Relaxed point defects in CaAl2P2 (R-3m)

Each is one defect in a periodic cell, named by the atoms that it adds and removes. Nearby atoms may have rearranged, and its site needn't be the most stable one. Unless it was free, the lattice is the bulk crystal's, which may come from another functional.

P in place of one Ca atom (Al20Ca9P21, charge -2, atomic moments summing to 0.5 μB), loosely relaxed in r2SCAN:
50
Lattice="-9.605 3.3273 0 -3.842 -4.4364 -8.3584 -5.763 -5.5455 8.3584" pbc="T T T"
P -9.664 -3.293 -6.474
P -5.881 -3.304 -6.373
Al -5.772 -5.522 -5.478
Al -11.604 -2.302 -5.401
Al -7.76 -2.193 -5.427
Al -9.61 -5.509 -2.952
Al -13.432 -5.605 -2.884
Al -5.756 -5.544 -2.917
Al -7.715 -2.178 -2.858
Al -9.64 1.106 -2.894
Al -11.539 -2.252 -2.843
Al -3.881 -2.183 -2.848
P -9.608 -7.744 -2.117
P -15.341 -4.445 -1.955
P -11.524 -4.487 -1.875
P -7.69 -4.429 -1.927
P -13.457 -1.112 -1.888
P -9.642 -1.11 -1.862
P -1.947 -1.122 -1.911
P -5.795 -1.112 -1.821
Ca -7.661 -6.682 -0.087
Ca -15.534 -6.64 -0.056
Ca -11.427 -6.854 -0.047
Ca -13.451 -3.365 -0.015
Ca -9.62 -3.348 -0.007
Ca -5.775 -3.328 0.006
Ca -3.8 0.009 0.021
Ca -11.514 0.072 0.019
Ca -7.766 0.119 -0.001
P -18.262 -5.9 0.159
P -13.474 -5.569 1.842
P -9.605 -5.599 1.82
P -5.774 -5.56 1.887
P -11.543 -2.246 1.874
P -7.714 -2.234 1.886
P -3.868 -2.216 1.914
P -9.652 1.057 1.965
P -17.41 -5.556 2.182
Al -11.518 -4.5 2.818
Al -5.804 -1.083 2.842
Al -7.721 -4.47 2.87
Al -15.352 -4.444 2.883
Al -13.448 -1.128 2.899
Al -9.636 -1.137 2.915
Al -9.769 -7.735 2.967
Al -11.487 -4.52 5.383
Al -7.707 -4.491 5.447
Al -13.435 -1.172 5.474
P -13.393 -3.433 6.273
P -9.62 -3.377 6.449

P in place of one Al atom (Al19Ca10P21, charge -2), loosely relaxed in r2SCAN:
50
Lattice="-9.605 3.3273 0 -3.842 -4.4364 -8.3584 -5.763 -5.5455 8.3584" pbc="T T T"
Ca -3.878 -4.411 -8.313
P -9.635 -3.291 -6.461
P -5.77 -3.274 -6.469
Al -5.839 -5.516 -5.51
Al -11.544 -2.17 -5.487
Al -7.709 -2.177 -5.487
Al -13.469 -5.538 -2.93
Al -9.609 -5.507 -2.943
Al -5.774 -5.493 -2.929
Al -11.546 -2.191 -2.909
Al -7.688 -2.162 -2.893
Al -3.885 -2.157 -2.911
Al -9.617 1.138 -2.882
P -9.603 -7.781 -2.037
P -15.357 -4.399 -1.935
P -11.538 -4.411 -1.928
P -7.698 -4.393 -1.932
P -13.459 -1.071 -1.925
P -9.643 -1.097 -1.88
P -5.794 -1.057 -1.907
P -1.946 -1.092 -1.901
Ca -11.549 -6.652 -0.091
Ca -7.699 -6.676 -0.086
Ca -15.387 -6.645 0
Ca -13.474 -3.269 0.029
Ca -9.599 -3.341 -0.008
Ca -7.702 -0.006 0.031
Ca -3.883 0.026 -0.004
Ca -5.729 -3.314 0.057
Ca -11.6 0.032 0.079
P -9.593 -5.612 1.716
P -5.864 -5.567 1.71
P -13.454 -5.552 1.823
P -17.273 -5.522 1.897
P -7.685 -2.218 1.889
P -3.843 -2.131 1.853
P -9.632 1.133 1.917
P -11.501 -2.259 1.981
Al -9.587 -7.738 2.848
Al -11.442 -4.611 2.806
Al -7.674 -4.513 2.769
Al -5.718 -1.107 2.839
Al -15.266 -4.274 2.88
Al -9.586 -1.111 2.871
P -12.731 -2.538 3.833
Al -11.584 -4.258 5.308
Al -7.732 -4.465 5.368
Al -13.398 -1.131 5.523
P -9.624 -3.308 6.401
P -13.513 -3.337 6.596

P in place of one Al atom (Al19Ca10P21, charge -4), relaxed in r2SCAN:
50
Lattice="-9.605 3.3273 0 -3.842 -4.4364 -8.3584 -5.763 -5.5455 8.3584" pbc="T T T"
Ca -3.955 -4.427 -8.226
P -5.798 -3.181 -6.556
P -9.631 -3.291 -6.431
Al -11.603 -2.243 -5.45
Al -7.646 -2.17 -5.519
Al -7.641 -2.192 -2.958
Al -5.738 -5.662 -2.885
Al -9.59 -5.531 -2.937
Al -11.485 -2.262 -2.897
Al -3.858 -2.179 -2.947
Al -9.585 1.202 -2.923
P -7.6 -4.443 -1.999
P -13.436 -1.106 -2.01
P -9.56 -1.049 -1.997
P -1.936 -1.048 -1.954
P -11.446 -4.415 -1.946
P -5.773 -1.076 -1.933
P -9.675 -7.713 -1.818
P -15.328 -4.374 -1.539
Ca -9.432 -3.366 -0.21
Ca -11.526 0.004 -0.066
Ca -3.837 0.129 -0.051
Ca -11.582 -6.502 -0.006
Ca -5.686 -3.366 -0.011
Ca -15.377 -6.624 0.138
Ca -7.733 -6.615 0.103
Ca -13.359 -3.236 0.067
Ca -7.688 -0.029 0.054
P -11.233 -2.301 1.49
P -3.832 -2.055 1.586
P -5.813 -5.528 1.823
P -7.552 -2.234 1.835
P -13.471 -5.451 1.948
P -9.621 -5.473 1.92
P -9.66 1.026 1.924
P -17.347 -5.543 1.969
Al -9.503 -1.237 2.726
Al -9.702 -7.697 2.834
Al -7.622 -4.43 2.83
Al -11.525 -4.233 2.829
Al -5.609 -1.156 2.81
Al -15.399 -4.296 2.853
Al -11.833 0.897 3.227
P -12.565 -1.313 3.863
Al -10.468 -1.326 5.097
Al -11.615 -4.356 5.432
Al -7.737 -4.342 5.423
Al -13.425 -1.013 5.902
P -9.708 -3.257 6.415
P -13.495 -3.329 6.639

P in place of one Al atom (Al19Ca10P21, charge -1, atomic moments summing to 0.4 μB), loosely relaxed in r2SCAN:
50
Lattice="-9.605 3.3273 0 -3.842 -4.4364 -8.3584 -5.763 -5.5455 8.3584" pbc="T T T"
Ca -3.882 -4.414 -8.32
P -9.639 -3.293 -6.479
P -5.773 -3.279 -6.471
Al -5.845 -5.525 -5.518
Al -11.544 -2.177 -5.487
Al -7.718 -2.201 -5.491
Al -9.595 -5.5 -2.951
Al -13.428 -5.52 -2.916
Al -5.779 -5.5 -2.938
Al -11.54 -2.19 -2.908
Al -7.711 -2.181 -2.908
Al -3.865 -2.181 -2.92
Al -9.631 1.126 -2.898
P -9.565 -7.784 -2.059
P -5.792 -1.035 -1.981
P -15.354 -4.415 -1.946
P -11.518 -4.41 -1.909
P -7.69 -4.399 -1.918
P -13.466 -1.082 -1.927
P -9.638 -1.092 -1.882
P -1.944 -1.09 -1.91
Ca -11.528 -6.662 -0.076
Ca -7.702 -6.657 -0.053
Ca -15.374 -6.641 0.013
Ca -13.483 -3.267 0.023
Ca -9.589 -3.332 0.002
Ca -5.738 -3.316 0.04
Ca -7.706 -0.016 0.035
Ca -3.875 0.024 -0.004
Ca -11.605 0.051 0.056
P -5.847 -5.553 1.746
P -13.453 -5.556 1.849
P -9.612 -5.579 1.822
P -3.855 -2.142 1.848
P -17.282 -5.524 1.887
P -7.687 -2.21 1.891
P -9.632 1.134 1.911
P -11.507 -2.214 1.963
Al -11.499 -4.522 2.769
Al -7.652 -4.483 2.797
Al -5.719 -1.1 2.833
Al -9.592 -7.76 2.86
Al -15.307 -4.3 2.864
Al -9.573 -1.088 2.884
P -12.818 -2.587 3.729
Al -7.702 -4.461 5.376
Al -11.596 -4.272 5.406
Al -13.36 -1.177 5.54
P -9.611 -3.305 6.392
P -13.507 -3.353 6.6

One interstitial Al atom (Al39Ca19P38, charge +2, atomic moments summing to 0.4 μB), relaxed in r2SCAN:
96
Lattice="-3.842 8.8728 -8.3584 -13.4471 3.3273 0 -3.842 11.091 8.3584" pbc="T T T"
Ca -17.238 12.226 -8.295
P -5.758 9.979 -6.45
P -13.444 9.985 -6.45
P -9.612 9.986 -6.432
P -15.355 13.312 -6.436
Al -9.601 7.763 -5.452
Al -5.761 7.765 -5.451
Al -15.365 11.09 -5.45
Al -7.681 11.09 -5.453
Al -11.532 11.095 -5.444
Al -17.287 14.418 -5.449
Al -13.437 14.396 -5.439
Al -3.841 4.466 -2.885
Al -13.438 7.791 -2.886
Al -9.601 7.761 -2.886
Al -5.758 7.761 -2.883
Al -15.363 11.091 -2.884
Al -11.522 11.084 -2.878
Al -7.676 11.089 -2.886
Al -17.289 14.412 -2.882
Al -13.467 14.392 -2.881
Al -9.599 14.401 -2.9
Al -5.729 14.396 -2.886
Al -15.389 17.732 -2.882
P -9.607 5.545 -1.887
P -5.765 5.544 -1.886
P -13.426 5.559 -1.904
P -15.363 8.877 -1.889
P -11.519 8.866 -1.881
P -7.684 8.872 -1.894
P -3.836 8.87 -1.891
P -13.443 12.189 -1.88
P -9.6 12.204 -1.894
P -5.761 12.199 -1.878
P -15.369 15.524 -1.892
P -11.528 15.506 -1.906
P -7.67 15.508 -1.905
P -17.287 18.859 -1.876
P -13.462 18.86 -1.904
Ca -9.593 3.335 0.019
Ca -5.764 3.331 0.023
Ca -1.916 3.341 0.031
Ca -7.689 6.644 -0.011
Ca -3.832 6.642 -0.011
Ca -11.517 6.654 0.021
Ca -13.439 9.971 0.007
Ca -9.614 9.982 -0.015
Ca -5.76 9.973 -0.03
Ca -15.349 13.306 -0.012
Ca -11.523 13.291 0.015
Ca -7.69 13.308 0
Ca -17.272 16.646 -0.006
Ca -13.458 16.628 0.03
Ca -19.194 19.967 0.034
Ca -15.371 19.969 0.025
Ca -9.602 16.586 0.06
Ca -11.569 19.991 0.066
P -7.682 4.434 1.909
P -3.836 4.432 1.908
P -5.759 7.735 1.888
P -13.441 7.757 1.907
P -11.528 11.084 1.898
P -7.703 11.099 1.89
P -17.262 14.426 1.884
P -13.436 14.415 1.905
P -9.604 14.409 1.919
P -15.362 17.749 1.909
P -11.52 17.744 1.908
P -7.68 17.746 1.904
P -9.619 7.758 1.958
P -15.345 11.082 1.958
P -5.761 14.432 1.953
Al -7.7 8.859 2.806
Al -3.817 8.858 2.805
Al -5.757 12.22 2.805
Al -5.759 5.521 2.895
Al -15.362 8.845 2.911
Al -11.554 8.889 2.916
Al -13.418 12.213 2.91
Al -9.627 12.198 2.896
Al -15.343 15.537 2.891
Al -11.528 15.529 2.907
Al -7.705 15.542 2.914
Al -17.262 18.871 2.912
Al -5.758 9.979 4.179
Al -13.408 12.189 5.472
Al -9.616 12.207 5.461
Al -15.347 15.536 5.456
Al -11.523 15.525 5.476
Al -7.771 8.817 5.563
Al -3.742 8.818 5.561
Al -5.754 12.306 5.562
P -7.693 13.322 6.449
P -15.343 13.315 6.451
P -11.515 13.311 6.48
P -5.758 9.983 6.558

One interstitial Al atom (Al39Ca19P38, charge +3), relaxed in r2SCAN:
96
Lattice="-3.842 8.8728 -8.3584 -13.4471 3.3273 0 -3.842 11.091 8.3584" pbc="T T T"
Ca -17.235 12.231 -8.274
P -13.445 9.988 -6.445
P -9.615 9.983 -6.421
P -5.759 9.981 -6.437
P -15.357 13.314 -6.426
Al -9.604 7.76 -5.444
Al -5.762 7.765 -5.443
Al -15.363 11.089 -5.443
Al -11.533 11.094 -5.435
Al -7.686 11.089 -5.445
Al -17.288 14.419 -5.442
Al -13.435 14.387 -5.428
Al -3.844 4.473 -2.876
Al -13.44 7.802 -2.877
Al -9.608 7.762 -2.878
Al -5.763 7.76 -2.875
Al -15.361 11.094 -2.877
Al -11.525 11.083 -2.868
Al -7.682 11.092 -2.879
Al -17.289 14.413 -2.875
Al -13.474 14.387 -2.872
Al -9.602 14.395 -2.895
Al -5.727 14.398 -2.879
Al -15.395 17.732 -2.873
P -9.612 5.545 -1.882
P -5.768 5.542 -1.881
P -13.43 5.56 -1.916
P -15.365 8.879 -1.882
P -11.523 8.865 -1.867
P -7.69 8.872 -1.893
P -3.838 8.869 -1.89
P -13.444 12.187 -1.869
P -9.604 12.204 -1.885
P -5.763 12.202 -1.876
P -15.37 15.525 -1.888
P -11.53 15.512 -1.92
P -7.673 15.514 -1.915
P -17.29 18.86 -1.869
P -13.459 18.861 -1.911
Ca -9.592 3.338 0.026
Ca -5.768 3.328 0.03
Ca -1.915 3.342 0.04
Ca -7.697 6.645 -0.01
Ca -3.834 6.64 -0.011
Ca -11.513 6.656 0.032
Ca -13.445 9.974 0.018
Ca -9.621 9.981 -0.013
Ca -5.762 9.971 -0.045
Ca -15.349 13.306 -0.014
Ca -11.525 13.29 0.018
Ca -7.691 13.31 0.001
Ca -17.275 16.647 -0.004
Ca -13.461 16.629 0.04
Ca -15.374 19.97 0.032
Ca -9.607 16.584 0.08
Ca -19.193 19.963 0.052
Ca -11.574 19.994 0.089
P -7.681 4.435 1.915
P -3.837 4.43 1.915
P -5.762 7.732 1.893
P -13.44 7.758 1.917
P -11.53 11.085 1.903
P -7.711 11.103 1.882
P -17.258 14.426 1.882
P -13.438 14.413 1.907
P -9.605 14.408 1.926
P -15.365 17.747 1.917
P -11.522 17.744 1.921
P -7.68 17.745 1.915
P -9.613 7.764 2.001
P -15.358 11.087 1.995
P -5.76 14.419 1.995
Al -7.688 8.872 2.788
Al -3.833 8.867 2.785
Al -5.76 12.196 2.787
Al -5.76 5.509 2.905
Al -15.366 8.837 2.918
Al -11.562 8.897 2.929
Al -13.413 12.219 2.921
Al -9.635 12.201 2.905
Al -15.336 15.541 2.899
Al -11.534 15.527 2.914
Al -7.712 15.543 2.926
Al -17.255 18.876 2.923
Al -5.76 9.977 4.226
Al -13.408 12.188 5.481
Al -9.622 12.211 5.467
Al -15.346 15.536 5.462
Al -11.526 15.525 5.483
Al -7.757 8.831 5.607
Al -3.762 8.832 5.609
Al -5.755 12.286 5.605
P -15.349 13.313 6.447
P -7.69 13.318 6.437
P -11.518 13.312 6.488
P -5.76 9.986 6.604

One Ca vacancy (Al38Ca18P38, charge -2), relaxed in r2SCAN:
94
Lattice="-3.842 8.8728 -8.3584 -13.4471 3.3273 0 -3.842 11.091 8.3584" pbc="T T T"
P -13.451 9.995 -6.468
P -9.601 9.982 -6.454
P -5.777 9.988 -6.429
P -15.354 13.317 -6.429
Al -9.601 7.77 -5.468
Al -5.731 7.784 -5.477
Al -15.395 11.111 -5.479
Al -11.53 11.092 -5.471
Al -17.291 14.382 -5.48
Al -7.668 11.08 -5.444
Al -13.467 14.408 -5.444
Al -3.835 4.413 -2.878
Al -13.451 7.738 -2.914
Al -9.612 7.762 -2.893
Al -5.756 7.758 -2.903
Al -15.368 11.076 -2.899
Al -11.524 11.088 -2.891
Al -7.698 11.097 -2.879
Al -17.285 14.423 -2.902
Al -13.419 14.429 -2.873
Al -9.606 14.43 -2.892
Al -5.758 14.423 -2.89
Al -15.367 17.753 -2.884
P -9.615 5.544 -1.914
P -5.767 5.539 -1.897
P -13.451 5.557 -1.932
P -15.367 8.861 -1.892
P -11.533 8.869 -1.905
P -7.684 8.867 -1.899
P -3.841 8.877 -1.895
P -13.446 12.197 -1.897
P -9.613 12.213 -1.888
P -5.766 12.203 -1.895
P -15.363 15.533 -1.895
P -11.51 15.543 -1.879
P -7.681 15.534 -1.912
P -17.293 18.865 -1.899
P -13.441 18.857 -1.901
Ca -1.88 3.246 0.001
Ca -9.688 3.33 -0.005
Ca -5.767 3.317 0.004
Ca -11.579 6.576 -0.006
Ca -7.696 6.639 -0.002
Ca -3.84 6.642 -0.004
Ca -13.448 9.967 -0.004
Ca -9.606 9.971 -0.008
Ca -5.767 9.979 0.001
Ca -15.365 13.311 -0.001
Ca -11.525 13.319 0.008
Ca -7.683 13.323 0.005
Ca -17.292 16.649 0.005
Ca -13.435 16.651 0.002
Ca -9.554 16.715 0.006
Ca -19.252 20.044 -0.001
Ca -15.365 19.973 -0.004
Ca -11.443 19.961 0.005
P -7.69 4.434 1.902
P -3.839 4.425 1.899
P -9.622 7.747 1.879
P -13.45 7.755 1.912
P -5.769 7.757 1.895
P -15.365 11.087 1.895
P -11.519 11.077 1.888
P -7.686 11.093 1.897
P -17.291 14.413 1.895
P -13.448 14.423 1.9
P -9.599 14.422 1.906
P -5.765 14.429 1.892
P -11.517 17.746 1.914
P -7.681 17.734 1.932
P -15.365 17.751 1.897
Al -5.765 5.537 2.885
Al -15.374 8.867 2.89
Al -11.526 8.86 2.893
Al -7.712 8.861 2.874
Al -3.847 8.867 2.903
Al -13.434 12.193 2.879
Al -9.608 12.203 2.892
Al -5.764 12.214 2.9
Al -15.375 15.532 2.903
Al -11.52 15.528 2.894
Al -7.68 15.552 2.914
Al -17.297 18.878 2.879
Al -7.665 8.883 5.444
Al -13.464 12.211 5.445
Al -3.841 8.908 5.48
Al -9.602 12.198 5.471
Al -5.736 12.179 5.479
Al -15.401 15.506 5.477
Al -11.531 15.52 5.469
P -5.778 9.973 6.429
P -15.355 13.302 6.43
P -11.531 13.309 6.455
P -7.68 13.295 6.468
